Relaxed structures from a DFT study of these cases:
- an O vacancy with added H near the interface of Al2O3 on Si(001)
- an O vacancy near the interface of Al2O3 on Si(001)

They can include metastable forms and reference structures, such as a clean host or a free molecule. Learned potentials proposed many of the starting structures, and made any amorphous part.

A periodic cell (Al54H5O92Si104, charge -3), relaxed in r2SCAN:
255
Lattice="10.8885 0 0 0 10.8885 0 0.0498 0.3116 31.9149" pbc="T T T"
O 1.427 4.241 0.028
O 4.027 7.094 0.106
Si 0.216 5.293 0.543
Si 5.994 10.426 0.528
Si 8.355 2.574 0.578
Si 5.094 5.925 0.565
Si 10.676 0.441 0.725
Si 2.541 3.199 0.723
Si 3.038 8.247 0.747
Si 7.724 8.767 0.676
Si 1.366 6.959 1.823
Si 6.856 1.336 1.865
Si 9.546 4.167 1.894
Si 6.786 6.978 1.868
Si 9.481 9.704 1.915
Si 1.412 1.557 1.982
Si 4.084 4.352 2.007
Si 4.302 9.679 2.029
Si 2.834 0.167 3.242
Si 5.491 2.842 3.156
Si 8.19 5.6 3.173
Si 0.022 8.312 3.185
Si 10.872 2.86 3.337
Si 2.688 5.67 3.329
Si 8.199 0.144 3.369
Si 5.53 8.271 3.4
Si 6.834 4.226 4.549
Si 4.138 1.55 4.616
Si 9.541 6.966 4.577
Si 1.403 9.685 4.556
Si 9.547 1.513 4.71
Si 1.358 4.257 4.659
Si 4.085 6.968 4.697
Si 6.87 9.654 4.728
Si 5.474 5.572 5.945
Si 0.057 0.139 5.96
Si 5.469 0.182 5.983
Si 2.758 2.884 5.962
Si 8.171 2.904 5.974
Si 10.885 5.635 5.971
Si 8.239 8.288 6.014
Si 2.73 8.354 5.978
Si 1.397 1.515 7.326
Si 6.825 1.542 7.349
Si 4.113 4.241 7.32
Si 9.537 4.261 7.329
Si 6.83 6.936 7.33
Si 1.377 6.986 7.335
Si 4.097 9.706 7.331
Si 9.594 9.682 7.337
Si 2.75 0.165 8.681
Si 8.22 0.172 8.657
Si 5.452 2.9 8.68
Si 10.899 2.876 8.655
Si 2.76 5.614 8.654
Si 8.192 5.606 8.687
Si 0.042 8.34 8.693
Si 5.466 8.326 8.655
Si 4.097 1.533 10.027
Si 6.83 4.248 10.043
Si 1.378 4.25 10.002
Si 4.117 6.966 10.037
Si 9.548 6.994 10.026
Si 6.848 9.697 10.007
Si 9.552 1.526 10.062
Si 1.395 9.697 10.061
Si 5.506 0.206 11.338
Si 0.027 5.634 11.342
Si 0.032 0.166 11.417
Si 2.707 2.869 11.354
Si 8.156 2.876 11.405
Si 5.519 5.644 11.397
Si 2.749 8.314 11.388
Si 8.194 8.343 11.38
Si 4.138 4.207 12.635
Si 4.157 9.717 12.646
Si 9.515 4.314 12.681
Si 1.367 1.543 12.79
Si 6.808 1.52 12.815
Si 1.364 6.957 12.757
Si 6.88 7.013 12.807
Si 9.537 9.686 12.772
Si 2.835 0.145 14.03
Si 10.791 2.955 14.046
Si 2.808 5.543 13.966
Si 5.385 2.9 14.124
Si 10.862 8.297 14.144
Si 5.527 8.472 14.068
Si 8.186 0.145 14.168
Si 8.251 5.63 14.176
Si 4.123 7.023 15.218
Si 1.428 4.205 15.326
Si 1.405 9.716 15.348
Si 4.118 1.453 15.541
Si 9.407 1.663 15.501
Si 6.769 4.302 15.461
Si 6.822 9.754 15.634
Si 9.577 6.958 15.683
Si 0.417 0.653 16.405
Si 2.162 2.29 16.5
Si 5.652 5.988 16.631
Si 2.646 8.167 16.584
Si 0.524 5.81 16.741
Si 7.548 2.55 16.805
Si 5.966 0.694 16.94
Si 7.954 8.154 17.02
O 1.568 7.031 17.182
O 6.782 6.999 17.346
H 7.461 0.245 17.773
H 4.876 5.427 17.76
O 3.58 8.734 17.763
H 0.19 0.358 17.856
O 2.196 2.39 18.183
O 0.481 5.034 18.21
O 8.521 8.73 18.432
O 7.67 2.793 18.475
O 5.398 0.749 18.561
Al 1.175 3.625 19.232
Al 1.764 0.897 19.301
Al 7.223 1.049 19.267
O 1.597 10.069 19.391
Al 3.654 8.488 19.454
O 2.604 4.698 19.58
O 8.92 0.608 19.678
Al 1.217 6.074 19.702
O 0.479 2.065 19.792
O 7.911 5.564 19.776
O 5.307 7.636 19.774
O 5.551 4.634 19.86
Al 8.659 9.685 19.932
Al 6.277 6.21 20.025
O 2.257 7.536 20.025
Al 7.329 3.715 20.146
O 10.701 7.191 20.054
Al 4.802 0.567 20.303
O 3.116 1.224 20.414
Al 0.861 8.786 20.373
O 6.933 10.302 20.352
O 6.39 2.099 20.492
O 4.375 9.727 20.493
Al 3.983 4.424 20.595
O 0.39 4.675 20.586
Al 9.09 6.646 20.589
Al 9.916 1.628 20.665
Al 5.958 8.919 20.9
O 10.183 9.598 20.853
O 8.949 3.083 21.037
O 8.062 8.116 21.043
O 4.22 3.128 21.762
O 6.189 6.475 21.815
O 3.449 5.532 21.988
O 10.595 0.923 22.139
Al 3.045 1.805 22.09
O 6.93 3.998 22.087
Al 10.462 4.584 22.106
O 9.081 5.727 22.149
O 1.397 9.171 22.139
O 5.091 0.778 22.155
Al 5.857 2.485 22.259
O 1.698 3.056 22.373
Al 10.682 10.004 22.559
Al 4.717 6.462 22.748
O 6.177 9.156 22.703
Al 8.229 8.405 22.842
Al 8.387 3.095 22.877
Al 2.245 4.625 22.945
O 7.404 1.649 23.008
Al 6.673 10.923 22.98
Al 7.246 5.548 23.078
O 0.78 5.609 23.058
O 4.008 7.96 23.237
O 10.007 8.247 23.176
O 2.193 0.835 23.298
O 10.148 3.245 23.276
O 8.346 10.158 23.314
Al 0.573 1.948 23.371
Al 2.44 8.728 23.43
O 7.662 7.136 23.942
O 5.503 5.563 24.029
Al 0.05 6.978 23.966
O 5.329 2.719 24.098
O 8.037 4.336 24.262
Al 4.979 9.163 24.287
O 10.84 10.611 24.322
O 3.011 4.143 24.449
O 1.495 7.798 24.605
O 5.752 10.786 24.587
Al 4.761 4.213 24.762
O 3.189 9.711 24.759
Al 9.189 10.395 24.876
Al 2.032 0.394 25.049
Al 5.029 1.368 25.154
O 1.009 2.085 25.201
O 10.273 6.132 25.364
Al 8.89 5.04 25.59
Al 7.401 7.643 25.626
O 5.714 8.25 25.646
O 3.375 1.528 25.686
Al 2.306 3.134 25.842
O 8.577 8.977 25.752
O 8.559 0.545 26.203
Al 2.024 8.434 26.219
O 7.721 6.066 26.436
O 4.499 4.319 26.534
O 1.439 10.206 26.489
O 5.833 1.948 26.631
O 1.854 4.891 26.562
O 9.879 4.189 26.809
O 3.48 7.411 26.785
Al 0.294 5.727 26.928
Al 3.392 5.678 27.098
Al 7.351 1.324 27.186
O 0.813 7.503 27.197
Al 5.2 8.084 27.432
Al 8.223 9.711 27.393
Al 4.713 2.839 27.733
O 7.228 8.255 27.711
O 2.719 2.861 27.75
Al 0.407 10.819 27.8
Al 9.672 2.947 27.998
O 9.928 9.688 27.995
O 7.956 2.625 28.164
Al 7.61 6.554 28.168
O 7.055 10.855 28.245
O 10.61 1.489 28.343
O 5.644 6.499 28.267
O 4.687 9.412 28.372
O 9.441 6.851 28.513
Al 10.647 8.099 28.501
O 0.517 5.205 28.69
O 4.409 1.33 28.819
Al 1.898 4.166 28.914
O 3.314 5.245 28.877
Al 2.68 1.515 28.983
O 5.601 3.752 28.991
O 1.79 10.91 28.977
Al 5.446 10.729 29.153
O 7.958 5.197 29.287
Al 7.291 3.607 29.543
Al 5.002 5.378 29.455
Al 9.809 5.383 29.629
O 9.895 3.494 29.676
O 1.619 2.667 29.911
O 0.569 8.559 29.897
Al 10.822 2.056 30.229
Al 1.382 9.923 30.43
O 5.702 10.897 30.859
O 0.371 0.409 31.058
O 5.532 5.562 31.059
O 7.541 3.142 31.159
O 10.285 6.005 31.164
H 8.184 8.71 31.196
H 3.401 2.894 31.544
O 2.631 9.603 31.513
O 9.779 1.987 31.878

A periodic cell (Al54H5O92Si104, charge -2, net moment 1 μB), relaxed in r2SCAN:
255
Lattice="10.8885 0 0 0 10.8885 0 0.0498 0.3116 31.9149" pbc="T T T"
O 1.42 4.239 0.041
O 4.021 7.097 0.111
Si 0.211 5.294 0.537
Si 5.991 10.423 0.519
Si 8.353 2.579 0.568
Si 5.092 5.927 0.553
Si 10.678 0.443 0.708
Si 2.54 3.196 0.709
Si 3.032 8.252 0.741
Si 7.723 8.765 0.662
Si 1.362 6.961 1.816
Si 6.851 1.338 1.855
Si 9.543 4.17 1.89
Si 6.786 6.979 1.86
Si 9.479 9.703 1.902
Si 1.414 1.556 1.973
Si 4.085 4.348 1.992
Si 4.299 9.68 2.022
Si 2.829 0.165 3.241
Si 5.496 2.846 3.153
Si 8.187 5.599 3.172
Si 0.021 8.319 3.18
Si 10.875 2.862 3.33
Si 2.689 5.668 3.318
Si 8.194 0.145 3.36
Si 5.53 8.274 3.392
Si 6.834 4.227 4.547
Si 4.139 1.551 4.604
Si 1.363 4.258 4.649
Si 9.541 6.968 4.568
Si 1.402 9.684 4.555
Si 9.548 1.512 4.696
Si 4.085 6.967 4.684
Si 6.869 9.654 4.719
Si 5.474 5.572 5.943
Si 0.057 0.138 5.957
Si 5.474 0.179 5.978
Si 2.756 2.887 5.958
Si 8.172 2.904 5.97
Si 10.89 5.63 5.965
Si 8.236 8.292 6.011
Si 2.732 8.352 5.974
Si 1.398 1.515 7.322
Si 6.827 1.54 7.345
Si 4.113 4.242 7.317
Si 9.539 4.26 7.324
Si 6.83 6.937 7.327
Si 1.38 6.983 7.33
Si 4.1 9.705 7.326
Si 9.593 9.682 7.335
Si 2.75 0.162 8.68
Si 8.218 0.169 8.661
Si 0.013 2.878 8.658
Si 5.455 2.901 8.681
Si 2.759 5.612 8.658
Si 8.192 5.603 8.687
Si 0.043 8.34 8.693
Si 5.467 8.328 8.658
Si 4.097 1.533 10.022
Si 6.831 4.248 10.044
Si 1.378 4.251 10.004
Si 4.118 6.966 10.038
Si 9.549 6.992 10.024
Si 6.846 9.698 10.01
Si 9.551 1.526 10.06
Si 1.395 9.696 10.059
Si 5.502 0.206 11.345
Si 0.025 5.632 11.349
Si 0.03 0.162 11.421
Si 2.708 2.87 11.358
Si 8.156 2.876 11.413
Si 5.518 5.641 11.403
Si 2.748 8.315 11.395
Si 8.195 8.342 11.385
Si 4.139 4.204 12.643
Si 9.516 4.31 12.69
Si 4.154 9.718 12.653
Si 1.368 1.539 12.789
Si 6.809 1.517 12.82
Si 1.365 6.954 12.762
Si 6.881 7.01 12.81
Si 9.54 9.682 12.777
Si 2.831 0.145 14.042
Si 2.808 5.54 13.977
Si 5.384 2.897 14.135
Si 10.793 2.95 14.057
Si 5.527 8.471 14.075
Si 8.185 0.14 14.175
Si 8.25 5.626 14.186
Si 10.861 8.293 14.154
Si 4.12 7.025 15.223
Si 1.428 4.203 15.337
Si 1.398 9.72 15.356
Si 9.405 1.658 15.506
Si 6.764 4.303 15.47
Si 4.116 1.45 15.552
Si 6.821 9.752 15.638
Si 9.575 6.954 15.69
Si 0.41 0.653 16.419
Si 2.162 2.289 16.515
Si 5.645 5.988 16.641
Si 2.643 8.171 16.591
Si 7.545 2.548 16.811
Si 0.522 5.807 16.753
Si 5.97 0.688 16.949
Si 7.953 8.152 17.024
O 1.563 7.033 17.171
O 6.779 7 17.337
H 7.456 0.247 17.762
H 4.869 5.426 17.768
O 3.585 8.732 17.763
H 0.179 0.351 17.864
O 2.197 2.388 18.191
O 0.485 5.032 18.215
O 8.525 8.732 18.426
O 7.662 2.789 18.475
O 5.397 0.746 18.559
Al 1.174 3.623 19.249
Al 1.77 0.896 19.32
Al 7.223 1.043 19.274
O 1.604 10.067 19.385
Al 3.657 8.492 19.459
O 2.602 4.696 19.588
O 8.922 0.605 19.665
Al 1.219 6.072 19.718
O 0.479 2.059 19.798
O 7.909 5.564 19.775
O 5.311 7.638 19.773
O 5.549 4.635 19.86
Al 8.663 9.682 19.933
Al 6.277 6.21 20.035
O 2.259 7.536 20.021
O 10.703 7.189 20.055
Al 7.323 3.713 20.153
Al 4.81 0.576 20.313
O 6.936 10.302 20.342
O 3.123 1.23 20.421
Al 0.864 8.786 20.373
O 6.376 2.092 20.491
O 4.38 9.733 20.492
Al 3.983 4.425 20.603
O 0.384 4.672 20.59
Al 9.091 6.643 20.591
Al 9.911 1.622 20.665
O 10.188 9.602 20.848
Al 5.962 8.922 20.899
O 8.934 3.07 21.029
O 8.066 8.118 21.039
O 4.223 3.131 21.77
O 6.191 6.478 21.819
O 3.45 5.535 21.993
O 10.589 0.922 22.141
Al 3.05 1.807 22.1
O 6.928 3.998 22.086
Al 10.468 4.594 22.118
O 9.08 5.725 22.15
O 1.399 9.168 22.136
O 5.089 0.778 22.166
Al 5.856 2.485 22.268
O 1.704 3.061 22.379
Al 10.684 10.003 22.559
O 6.186 9.158 22.701
Al 4.719 6.465 22.753
Al 8.226 8.408 22.842
Al 8.387 3.096 22.873
O 7.404 1.651 23.009
Al 2.25 4.629 22.954
Al 6.677 10.925 22.991
Al 7.246 5.548 23.081
O 0.785 5.616 23.061
O 4.012 7.965 23.234
O 10.007 8.249 23.172
O 2.186 0.832 23.292
O 10.148 3.247 23.268
O 8.351 10.161 23.318
Al 0.573 1.951 23.367
Al 2.442 8.727 23.428
O 7.665 7.137 23.942
O 5.506 5.565 24.031
Al 0.051 6.984 23.968
O 5.328 2.721 24.102
O 8.039 4.335 24.26
Al 4.979 9.164 24.289
O 10.851 10.604 24.324
O 3.011 4.154 24.463
O 1.498 7.798 24.605
O 5.755 10.784 24.593
Al 4.766 4.215 24.767
O 3.188 9.711 24.758
Al 9.198 10.391 24.879
Al 2.022 0.387 25.041
Al 5.025 1.365 25.153
O 1.002 2.084 25.197
O 10.278 6.132 25.363
Al 8.89 5.043 25.587
Al 7.404 7.644 25.625
O 5.716 8.251 25.646
O 3.369 1.521 25.672
Al 2.308 3.121 25.836
O 8.585 8.973 25.756
O 8.566 0.541 26.207
Al 2.026 8.436 26.218
O 7.724 6.069 26.436
O 4.511 4.322 26.538
O 1.44 10.206 26.489
O 5.83 1.941 26.631
O 1.856 4.876 26.598
O 9.878 4.194 26.808
O 3.481 7.412 26.781
Al 0.291 5.732 26.93
Al 3.405 5.681 27.095
Al 7.35 1.321 27.181
O 0.814 7.505 27.2
Al 5.203 8.087 27.43
Al 8.227 9.711 27.394
O 2.732 2.848 27.735
Al 4.719 2.839 27.732
O 7.226 8.259 27.713
Al 0.405 10.824 27.791
Al 9.667 2.949 27.991
O 9.932 9.692 28.004
O 7.953 2.624 28.158
Al 7.609 6.558 28.167
O 7.057 10.855 28.247
O 10.612 1.496 28.338
O 5.644 6.5 28.264
O 4.682 9.411 28.375
O 9.436 6.86 28.52
Al 10.65 8.101 28.505
O 0.506 5.21 28.695
O 4.413 1.331 28.825
Al 1.897 4.17 28.854
O 3.316 5.244 28.872
Al 2.685 1.516 28.976
O 5.603 3.749 28.995
O 1.788 10.914 28.974
Al 5.447 10.729 29.145
O 7.955 5.199 29.287
Al 5.003 5.376 29.446
Al 7.294 3.606 29.535
Al 9.804 5.387 29.625
O 9.883 3.493 29.676
O 1.622 2.681 29.89
O 0.57 8.553 29.909
Al 10.831 2.064 30.207
Al 1.382 9.924 30.418
O 5.7 10.892 30.857
O 0.37 0.416 31.049
O 5.531 5.566 31.053
O 7.535 3.145 31.158
O 10.272 6.004 31.168
H 8.183 8.705 31.186
H 3.397 2.885 31.534
O 2.62 9.617 31.522
O 9.779 1.991 31.888

A periodic cell (Al54H5O92Si104, charge -1), relaxed in r2SCAN:
255
Lattice="10.8885 0 0 0 10.8885 0 0.0498 0.3116 31.9149" pbc="T T T"
O 1.416 4.226 0.048
O 4.02 7.091 0.111
Si 0.209 5.284 0.528
Si 5.092 5.92 0.538
Si 5.995 10.415 0.508
Si 8.357 2.571 0.556
Si 7.728 8.755 0.646
Si 10.683 0.437 0.681
Si 2.542 3.181 0.687
Si 3.026 8.248 0.725
Si 6.853 1.331 1.846
Si 1.362 6.954 1.805
Si 6.791 6.969 1.843
Si 9.544 4.161 1.882
Si 9.484 9.694 1.883
Si 1.42 1.543 1.956
Si 4.087 4.334 1.975
Si 4.298 9.672 2.007
Si 5.501 2.84 3.15
Si 2.829 0.155 3.234
Si 8.19 5.59 3.166
Si 0.023 8.313 3.173
Si 8.197 0.134 3.349
Si 10.884 2.852 3.32
Si 2.693 5.655 3.307
Si 5.532 8.265 3.377
Si 6.841 4.22 4.543
Si 4.142 1.541 4.596
Si 1.369 4.247 4.641
Si 9.544 6.96 4.562
Si 1.405 9.676 4.55
Si 9.555 1.501 4.682
Si 4.092 6.956 4.671
Si 6.87 9.642 4.707
Si 5.48 5.565 5.95
Si 0.062 0.13 5.965
Si 5.479 0.163 5.982
Si 2.759 2.88 5.965
Si 8.183 2.896 5.973
Si 0.008 5.616 5.968
Si 2.739 8.341 5.976
Si 8.234 8.288 6.016
Si 1.403 1.506 7.333
Si 6.837 1.529 7.342
Si 4.121 4.232 7.324
Si 9.549 4.25 7.337
Si 6.834 6.928 7.338
Si 1.387 6.972 7.331
Si 4.104 9.691 7.337
Si 9.596 9.676 7.34
Si 2.752 0.15 8.706
Si 8.225 0.166 8.678
Si 0.026 2.874 8.687
Si 5.468 2.887 8.693
Si 2.766 5.603 8.672
Si 8.199 5.593 8.71
Si 0.048 8.33 8.703
Si 5.472 8.318 8.685
Si 4.112 1.523 10.04
Si 1.399 4.248 10.028
Si 9.562 6.985 10.042
Si 6.857 9.693 10.025
Si 9.556 1.522 10.083
Si 6.839 4.229 10.062
Si 4.119 6.949 10.062
Si 1.39 9.683 10.08
Si 0.024 0.149 11.45
Si 5.519 0.197 11.37
Si 2.744 2.872 11.388
Si 8.168 2.873 11.45
Si 0.039 5.623 11.373
Si 5.521 5.613 11.424
Si 2.74 8.298 11.42
Si 8.212 8.349 11.404
Si 4.167 4.189 12.711
Si 9.534 4.313 12.72
Si 4.16 9.701 12.658
Si 1.373 1.546 12.785
Si 1.36 6.946 12.802
Si 6.898 6.991 12.793
Si 9.531 9.689 12.827
Si 6.827 1.499 12.854
Si 2.806 5.524 14.017
Si 2.815 11.015 14.021
Si 10.807 2.93 14.073
Si 5.507 8.4 14.053
Si 8.201 0.161 14.249
Si 5.474 2.905 14.204
Si 8.257 5.647 14.192
Si 10.847 8.291 14.196
Si 4.144 6.976 15.265
Si 1.409 4.202 15.362
Si 1.41 9.718 15.359
Si 4.066 1.47 15.508
Si 6.936 4.238 15.534
Si 9.407 1.732 15.579
Si 6.809 9.638 15.598
Si 9.568 6.95 15.745
Si 0.404 0.642 16.417
Si 2.133 2.29 16.55
Si 5.687 5.885 16.635
Si 2.674 8.183 16.599
H 6.809 1.462 16.672
Si 5.721 0.444 16.841
Si 0.517 5.821 16.782
Si 8.59 3.5 17.09
O 1.567 7.068 17.136
Si 7.89 8.115 17.079
O 6.745 6.943 17.4
H 4.873 5.291 17.72
O 3.592 8.787 17.775
H 0.199 0.309 17.859
O 2.203 2.4 18.213
O 0.568 5.093 18.258
O 5.712 0.472 18.543
O 7.662 2.969 18.487
O 8.314 8.83 18.469
Al 7.202 1.364 19.141
Al 1.146 3.625 19.279
Al 1.81 0.901 19.351
O 1.635 10.07 19.409
O 8.754 0.615 19.513
Al 3.624 8.535 19.483
O 2.583 4.672 19.659
O 0.452 2.023 19.778
O 7.898 5.602 19.809
Al 1.216 6.073 19.763
O 5.287 7.664 19.779
O 5.544 4.669 19.878
Al 6.261 6.251 20.025
O 2.24 7.548 20.019
Al 8.525 9.716 20.008
O 10.688 7.207 20.087
Al 7.309 3.81 20.201
Al 4.948 0.527 20.392
O 3.227 1.226 20.372
O 6.252 2.105 20.434
Al 0.826 8.805 20.37
Al 9.848 1.567 20.595
Al 3.987 4.431 20.634
O 0.329 4.663 20.596
Al 9.091 6.651 20.638
O 4.38 9.721 20.564
O 10.127 9.669 20.791
O 6.888 10.346 20.761
O 8.864 3.004 20.987
Al 5.917 8.841 21.03
O 8.046 8.111 21.069
O 4.218 3.156 21.817
O 6.169 6.508 21.825
O 3.444 5.547 22.008
O 10.53 0.918 22.097
Al 3.108 1.757 22.087
O 6.916 4.004 22.079
O 1.338 9.174 22.123
O 5.021 0.811 22.225
Al 10.485 4.602 22.155
O 9.075 5.7 22.17
Al 5.837 2.499 22.304
O 1.721 3.03 22.361
Al 10.61 10.004 22.546
Al 8.387 3.07 22.848
Al 4.699 6.479 22.775
O 6.183 9.069 22.818
O 7.384 1.635 22.943
Al 8.204 8.386 22.883
Al 6.702 10.876 22.858
Al 2.268 4.595 22.951
Al 7.233 5.54 23.101
O 0.805 5.602 23.071
O 9.993 8.221 23.139
O 2.165 0.789 23.243
O 10.143 3.226 23.238
O 3.978 7.98 23.223
Al 0.569 1.917 23.317
O 8.38 10.15 23.284
Al 2.415 8.758 23.407
O 5.504 5.571 24.034
Al 0.051 6.981 23.96
O 7.682 7.099 23.976
O 5.371 2.743 24.122
O 8.035 4.307 24.254
Al 4.98 9.17 24.307
O 10.821 10.617 24.298
O 3.018 4.154 24.476
O 1.482 7.816 24.591
O 5.789 10.782 24.561
Al 4.775 4.221 24.782
O 3.18 9.714 24.757
Al 9.175 10.408 24.869
Al 2.028 0.383 25.012
Al 5.055 1.352 25.125
O 1.01 2.067 25.159
O 10.276 6.121 25.352
O 3.384 1.513 25.613
Al 8.88 5.037 25.576
Al 7.391 7.638 25.647
O 5.699 8.237 25.661
O 8.565 8.982 25.74
Al 2.316 3.088 25.809
O 8.569 0.55 26.209
Al 2.017 8.44 26.202
O 7.72 6.054 26.445
O 4.526 4.331 26.547
O 1.427 10.21 26.466
O 5.822 1.927 26.628
O 1.851 4.846 26.636
O 9.871 4.19 26.8
O 3.466 7.409 26.779
Al 0.279 5.729 26.922
Al 3.409 5.679 27.09
Al 7.343 1.314 27.177
O 0.805 7.503 27.188
Al 5.187 8.08 27.434
Al 8.224 9.707 27.387
O 2.748 2.814 27.694
Al 4.724 2.833 27.725
O 7.228 8.251 27.703
Al 0.395 10.826 27.763
Al 9.653 2.947 27.979
O 9.929 9.688 27.997
O 7.943 2.617 28.157
Al 7.604 6.552 28.171
O 7.055 10.847 28.243
O 10.608 1.497 28.322
O 5.639 6.5 28.27
O 4.675 9.398 28.391
O 9.426 6.864 28.529
Al 10.646 8.097 28.499
O 0.49 5.213 28.69
O 4.416 1.323 28.828
Al 1.888 4.165 28.766
O 3.313 5.229 28.861
Al 2.687 1.507 28.952
O 5.601 3.739 28.997
O 1.78 10.909 28.953
Al 5.447 10.724 29.137
O 7.95 5.195 29.294
Al 4.995 5.363 29.436
Al 7.292 3.6 29.532
Al 9.798 5.384 29.618
O 9.873 3.485 29.67
O 1.625 2.69 29.848
O 0.563 8.542 29.91
Al 10.843 2.065 30.17
Al 1.382 9.917 30.393
O 5.705 10.886 30.853
O 0.376 0.419 31.03
O 5.525 5.554 31.046
O 7.526 3.14 31.16
O 10.26 5.993 31.171
H 8.19 8.694 31.172
H 3.394 2.87 31.513
O 2.608 9.618 31.518
O 9.78 1.986 31.887
